Relaxed structures: Hf3AuN

In Hf3AuN, a fraction x of the Hf atoms was replaced by Zr. Every composition used one cell of 10 atoms with 6 of these sites, and the atoms and the lattice relaxed.

Hf3AuN (Pm-3m), relaxed in PBEsol (our DFT code):
{"group": "Pm-3m", "cell": {"a": 4.36}, "sites": [["Au", "1a", 0, 0, 0], ["Hf", "3c", 0, 0.5, 0.5], ["N", "1b", 0.5, 0.5, 0.5]]}

Hf3AuN (Pm-3m), relaxed in optB86b-vdW (VASP):
{"group": "Pm-3m", "cell": {"a": 4.376}, "sites": [["Au", "1a", 0, 0, 0], ["Hf", "3c", 0, 0.5, 0.5], ["N", "1b", 0.5, 0.5, 0.5]]}

Hf3AuN (Pm-3m), relaxed in MS-PBEl (VASP):
{"group": "Pm-3m", "cell": {"a": 4.369}, "sites": [["Au", "1a", 0, 0, 0], ["Hf", "3c", 0, 0.5, 0.5], ["N", "1b", 0.5, 0.5, 0.5]]}

Hf3AuN (Pm-3m), relaxed in HSE06 (our DFT code):
{"group": "Pm-3m", "cell": {"a": 4.391}, "sites": [["Au", "1a", 0, 0, 0], ["Hf", "3c", 0, 0.5, 0.5], ["N", "1b", 0.5, 0.5, 0.5]]}

Hf3AuN (Pm-3m), relaxed in vdW-DF-C09 (SIESTA):
{"group": "Pm-3m", "cell": {"a": 4.361}, "sites": [["Au", "1a", 0, 0, 0], ["Hf", "3c", 0, 0.5, 0.5], ["N", "1b", 0.5, 0.5, 0.5]]}

Hf2ZrAuN (P4/mmm), relaxed in r2SCAN (our DFT code):
{"group": "P4/mmm", "cell": {"a": 4.388, "c": 4.441}, "sites": [["Au", "1a", 0, 0, 0], ["Hf", "2e", 0, 0.5, 0.5], ["N", "1d", 0.5, 0.5, 0.5], ["Zr", "1c", 0.5, 0.5, 0]]}

Hf2ZrAuN (P4/mmm), relaxed in PBEsol (our DFT code):
{"group": "P4/mmm", "cell": {"a": 4.362, "c": 4.408}, "sites": [["Au", "1a", 0, 0, 0], ["Hf", "2e", 0, 0.5, 0.5], ["N", "1d", 0.5, 0.5, 0.5], ["Zr", "1c", 0.5, 0.5, 0]]}

Hf2ZrAuN (P4/mmm), relaxed in MS-PBEl (VASP):
{"group": "P4/mmm", "cell": {"a": 4.372, "c": 4.439}, "sites": [["Au", "1a", 0, 0, 0], ["Hf", "2e", 0, 0.5, 0.5], ["N", "1d", 0.5, 0.5, 0.5], ["Zr", "1c", 0.5, 0.5, 0]]}

Hf2ZrAuN (P4/mmm), relaxed in HSE06 (our DFT code):
{"group": "P4/mmm", "cell": {"a": 4.394, "c": 4.427}, "sites": [["Au", "1a", 0, 0, 0], ["Hf", "2e", 0, 0.5, 0.5], ["N", "1d", 0.5, 0.5, 0.5], ["Zr", "1c", 0.5, 0.5, 0]]}

HfZr2AuN (P4/mmm), relaxed in r2SCAN (our DFT code):
{"group": "P4/mmm", "cell": {"a": 4.445, "c": 4.387}, "sites": [["Au", "1a", 0, 0, 0], ["Hf", "1c", 0.5, 0.5, 0], ["N", "1d", 0.5, 0.5, 0.5], ["Zr", "2e", 0, 0.5, 0.5]]}

HfZr2AuN (P4/mmm), relaxed in PBEsol (our DFT code):
{"group": "P4/mmm", "cell": {"a": 4.411, "c": 4.361}, "sites": [["Au", "1a", 0, 0, 0], ["Hf", "1c", 0.5, 0.5, 0], ["N", "1d", 0.5, 0.5, 0.5], ["Zr", "2e", 0, 0.5, 0.5]]}

HfZr2AuN (P4/mmm), relaxed in optB86b-vdW (VASP):
{"group": "P4/mmm", "cell": {"a": 4.435, "c": 4.376}, "sites": [["Au", "1a", 0, 0, 0], ["Hf", "1c", 0.5, 0.5, 0], ["N", "1d", 0.5, 0.5, 0.5], ["Zr", "2e", 0, 0.5, 0.5]]}

HfZr2AuN (P4/mmm), relaxed in MS-PBEl (VASP):
{"group": "P4/mmm", "cell": {"a": 4.444, "c": 4.371}, "sites": [["Au", "1a", 0, 0, 0], ["Hf", "1c", 0.5, 0.5, 0], ["N", "1d", 0.5, 0.5, 0.5], ["Zr", "2e", 0, 0.5, 0.5]]}

HfZr2AuN (P4/mmm), relaxed in HSE06 (our DFT code):
{"group": "P4/mmm", "cell": {"a": 4.431, "c": 4.395}, "sites": [["Au", "1a", 0, 0, 0], ["Hf", "1c", 0.5, 0.5, 0], ["N", "1d", 0.5, 0.5, 0.5], ["Zr", "2e", 0, 0.5, 0.5]]}

HfZr2AuN (P4/mmm), relaxed in vdW-DF-C09 (SIESTA):
{"group": "P4/mmm", "cell": {"a": 4.417, "c": 4.362}, "sites": [["Au", "1a", 0, 0, 0], ["Hf", "1c", 0.5, 0.5, 0], ["N", "1d", 0.5, 0.5, 0.5], ["Zr", "2e", 0, 0.5, 0.5]]}

HfZr5Au2N2 (I4/mmm), unstable to distortion according to a learned potential, relaxed in PBEsol (our DFT code):
{"group": "I4/mmm", "cell": {"a": 6.238, "c": 8.771}, "sites": [["Au", "4c", 0, 0.5, 0], ["Hf", "2a", 0, 0, 0], ["N", "4e", 0, 0, 0.2472], ["Zr", "2b", 0, 0, 0.5], ["Zr", "8f", 0.25, 0.25, 0.25]]}

HfZr5Au2N2 (I4/mmm), unstable to distortion according to a learned potential, relaxed in MS-PBEl (VASP):
{"group": "I4/mmm", "cell": {"a": 6.284, "c": 8.816}, "sites": [["Au", "4c", 0, 0.5, 0], ["Hf", "2b", 0, 0, 0.5], ["N", "4e", 0, 0, 0.2537], ["Zr", "2a", 0, 0, 0], ["Zr", "8f", 0.25, 0.25, 0.25]]}

HfZr5Au2N2 (I4/mmm), unstable to distortion according to a learned potential, relaxed in HSE06 (our DFT code):
{"group": "I4/mmm", "cell": {"a": 6.268, "c": 8.827}, "sites": [["Au", "4c", 0, 0.5, 0], ["Hf", "2b", 0, 0, 0.5], ["N", "4e", 0, 0, 0.2529], ["Zr", "2a", 0, 0, 0], ["Zr", "8f", 0.25, 0.25, 0.25]]}

Zr3AuN (Pm-3m), relaxed in r2SCAN (our DFT code):
{"group": "Pm-3m", "cell": {"a": 4.446}, "sites": [["Au", "1a", 0, 0, 0], ["N", "1b", 0.5, 0.5, 0.5], ["Zr", "3c", 0, 0.5, 0.5]]}

Zr3AuN (Pm-3m), relaxed in PBEsol (our DFT code):
{"group": "Pm-3m", "cell": {"a": 4.41}, "sites": [["Au", "1a", 0, 0, 0], ["N", "1b", 0.5, 0.5, 0.5], ["Zr", "3c", 0, 0.5, 0.5]]}

Zr3AuN (Pm-3m), relaxed in optB86b-vdW (VASP):
{"group": "Pm-3m", "cell": {"a": 4.434}, "sites": [["Au", "1a", 0, 0, 0], ["N", "1b", 0.5, 0.5, 0.5], ["Zr", "3c", 0, 0.5, 0.5]]}

Zr3AuN (Pm-3m), relaxed in MS-PBEl (VASP):
{"group": "Pm-3m", "cell": {"a": 4.444}, "sites": [["Au", "1a", 0, 0, 0], ["N", "1b", 0.5, 0.5, 0.5], ["Zr", "3c", 0, 0.5, 0.5]]}

Zr3AuN (Pm-3m), relaxed in HSE06 (our DFT code):
{"group": "Pm-3m", "cell": {"a": 4.433}, "sites": [["Au", "1a", 0, 0, 0], ["N", "1b", 0.5, 0.5, 0.5], ["Zr", "3c", 0, 0.5, 0.5]]}

Zr3AuN (Pm-3m), relaxed in vdW-DF-C09 (SIESTA):
{"group": "Pm-3m", "cell": {"a": 4.417}, "sites": [["Au", "1a", 0, 0, 0], ["N", "1b", 0.5, 0.5, 0.5], ["Zr", "3c", 0, 0.5, 0.5]]}
